Relaxed structures from a DFT study of interstitial Al in Al2O3 (R-3c)

They can include metastable forms, forms that only their symmetry keeps from distorting, and reference structures, such as a clean host or a free molecule. Many lattices were held, and may come from another functional. Learned potentials proposed many of the starting structures, and made any amorphous part.

A supercell with the defect (77 Al and 114 O atoms, net moment 1 μB), relaxed in HSE06:
191
Lattice="4.7596 10.9917 -4.3321 7.1393 -9.6178 -4.3321 -11.8989 -1.374 -4.3321" pbc="T T T"
Al 0.074 0.003 -11.119
Al 0.059 -2.81 -10.605
Al 2.404 1.385 -10.591
Al -2.355 1.455 -10.604
Al -2.38 -1.375 -10.083
O -0.909 -4.2 -9.853
O -3.17 -2.987 -9.892
O -0.588 -1.253 -9.892
O -3.381 0.116 -9.892
O -0.667 1.312 -9.854
O -3.12 -5.43 -9.758
O 1.672 -2.873 -9.751
O 1.503 0.011 -9.758
O -3.108 2.882 -9.751
O 1.665 2.861 -9.753
O -0.921 4.131 -9.758
O -3.111 5.384 -9.751
O 4.037 -1.261 -9.743
O 6.238 0 -9.729
O 4.043 1.263 -9.748
Al -4.766 -5.5 -8.898
Al 0.009 -5.505 -8.913
Al 2.386 -1.379 -8.898
Al 7.124 -1.416 -8.919
Al -4.759 2.754 -8.898
Al 0.004 2.759 -8.913
Al 4.756 2.758 -8.905
Al -2.388 6.859 -8.91
Al -2.363 -4.182 -8.478
Al -4.82 0.014 -8.478
Al 0.044 0.043 -8.478
Al 9.52 -0.001 -8.514
Al -4.751 -8.242 -8.425
Al 2.381 -4.133 -8.422
Al 4.754 0.004 -8.425
Al -2.372 4.127 -8.422
Al 2.377 4.104 -8.423
Al -4.73 8.245 -8.433
O -4.175 -1.437 -7.75
O -1.43 -2.899 -7.747
Al -2.38 -1.374 -7.666
O -1.534 0.211 -7.75
O -3.813 -9.617 -7.61
O -6.416 -8.352 -7.6
O -1.648 -8.362 -7.579
O -4.033 -6.765 -7.578
O 0.729 -6.769 -7.581
O -6.215 -5.494 -7.591
O -1.451 -5.548 -7.601
O 3.308 -5.494 -7.583
O 0.766 -4.273 -7.569
O -4.016 -4.237 -7.578
O 5.481 -4.236 -7.583
O -6.462 -2.651 -7.569
O 7.84 -2.66 -7.637
O 3.106 -2.637 -7.591
O 0.917 -1.362 -7.578
O 5.681 -1.382 -7.6
O -6.458 -0.093 -7.601
O 3.115 -0.112 -7.578
O -4.039 1.474 -7.578
O 0.77 1.516 -7.601
O 5.475 1.505 -7.61
O -6.22 2.752 -7.578
O -1.443 2.799 -7.569
O 3.306 2.752 -7.579
O 8.056 2.782 -7.638
O -4.029 4.007 -7.591
O 0.737 4.014 -7.581
O 5.482 4.021 -7.578
O -6.404 5.609 -7.6
O -1.656 5.609 -7.583
O 3.109 5.597 -7.563
O -3.833 6.863 -7.583
O -6.376 8.118 -7.637
O -1.661 8.128 -7.56
O -4.017 9.728 -7.578
O 10.394 -1.326 -7.529
O 7.936 -0.095 -7.529
O 10.23 1.418 -7.529
O 0.913 6.834 -7.507
Al 9.486 -2.815 -6.787
Al 7.1 1.435 -6.787
Al -2.379 -6.877 -6.738
Al -7.136 -6.845 -6.741
Al 2.365 -6.846 -6.727
Al -0.002 -2.771 -6.722
Al 4.736 -2.759 -6.741
Al -4.778 -2.736 -6.722
Al -7.144 1.376 -6.738
Al -2.359 1.382 -6.722
Al 2.385 1.376 -6.738
Al -4.739 5.479 -6.741
Al -0.013 5.469 -6.727
Al 4.762 5.493 -6.729
Al -2.382 9.615 -6.729
Al -4.752 -5.487 -6.257
Al -0.008 -5.493 -6.267
Al 4.761 -5.49 -6.261
Al -7.132 -1.369 -6.267
Al 2.368 -1.374 -6.258
Al 7.057 -1.395 -6.272
Al -9.52 2.72 -6.259
Al -4.754 2.736 -6.257
Al 0.002 2.737 -6.267
Al 4.737 2.762 -6.259
Al -2.386 6.867 -6.261
Al 7.145 6.864 -6.261
Al 2.372 -9.593 -6.237
Al 2.362 6.849 -6.237
O 6.337 0.139 -5.522
O 4.036 -9.727 -5.407
O 6.401 -8.152 -5.397
O 1.638 -8.12 -5.401
O -0.921 -6.868 -5.411
O 3.834 -6.845 -5.421
O -3.107 -5.627 -5.406
O 1.646 -5.606 -5.408
O 6.41 -5.615 -5.411
O -5.518 -4.026 -5.413
O -0.721 -4.023 -5.379
O 4.031 -4.014 -5.42
O 1.486 -2.767 -5.414
O 6.197 -2.76 -5.419
O -8.057 -2.746 -5.408
O -10.23 -1.482 -5.401
O -5.501 -1.487 -5.379
O 4.022 -1.491 -5.426
Al -2.38 -1.374 -5.431
O -7.866 0.109 -5.411
O 1.667 0.121 -5.407
O -10.445 1.361 -5.416
O -5.698 1.381 -5.406
O -0.916 1.385 -5.379
O 3.829 1.383 -5.421
O -7.872 2.623 -5.421
O 1.649 2.634 -5.411
O -3.107 2.669 -5.413
O 6.377 2.668 -5.425
O -5.48 4.227 -5.426
O -0.728 4.227 -5.408
O 4.023 4.242 -5.416
O -3.299 5.496 -5.42
O 1.453 5.477 -5.401
O 6.212 5.498 -5.411
O -0.749 6.741 -5.421
O 4.02 6.775 -5.397
O 6.435 8.345 -5.421
O 1.646 8.357 -5.407
O 3.838 9.611 -5.407
O -3.382 -2.868 -5.227
O -0.586 -1.498 -5.227
O -3.171 0.241 -5.225
Al 4.732 -8.211 -4.587
Al 2.393 -4.125 -4.578
Al -9.507 -0.004 -4.573
Al 4.748 -0.004 -4.581
Al -2.384 4.133 -4.578
Al 2.372 4.112 -4.573
Al 4.803 8.249 -4.587
Al -2.364 -4.193 -4.53
Al -4.828 0.021 -4.53
Al 0.053 0.047 -4.531
Al 2.363 -6.847 -4.1
Al 4.751 -2.745 -4.09
Al -7.153 1.384 -4.091
Al 2.396 1.379 -4.091
Al -0.012 5.468 -4.1
Al 4.758 5.487 -4.093
Al -4.786 -2.798 -4.036
Al 0.056 -2.748 -4.036
Al -2.408 1.421 -4.036
O 3.111 -5.378 -3.251
O 3.108 -2.867 -3.25
O 3.098 5.361 -3.278
O 0.93 -4.131 -3.228
O -1.649 -2.851 -3.231
O -4.023 -1.269 -3.231
O 0.764 -1.255 -3.175
O -6.225 0.003 -3.231
O -1.466 -0.005 -3.231
O 3.294 0.004 -3.249
O -4.056 1.288 -3.174
O 0.737 1.266 -3.231
O -1.648 2.869 -3.228
O 3.103 2.859 -3.247
O 0.915 4.109 -3.246
Al -2.38 -1.375 -2.381
Al 2.409 -1.374 -2.395
Al 0.001 2.75 -2.397
Al 0.027 -0.007 -1.905
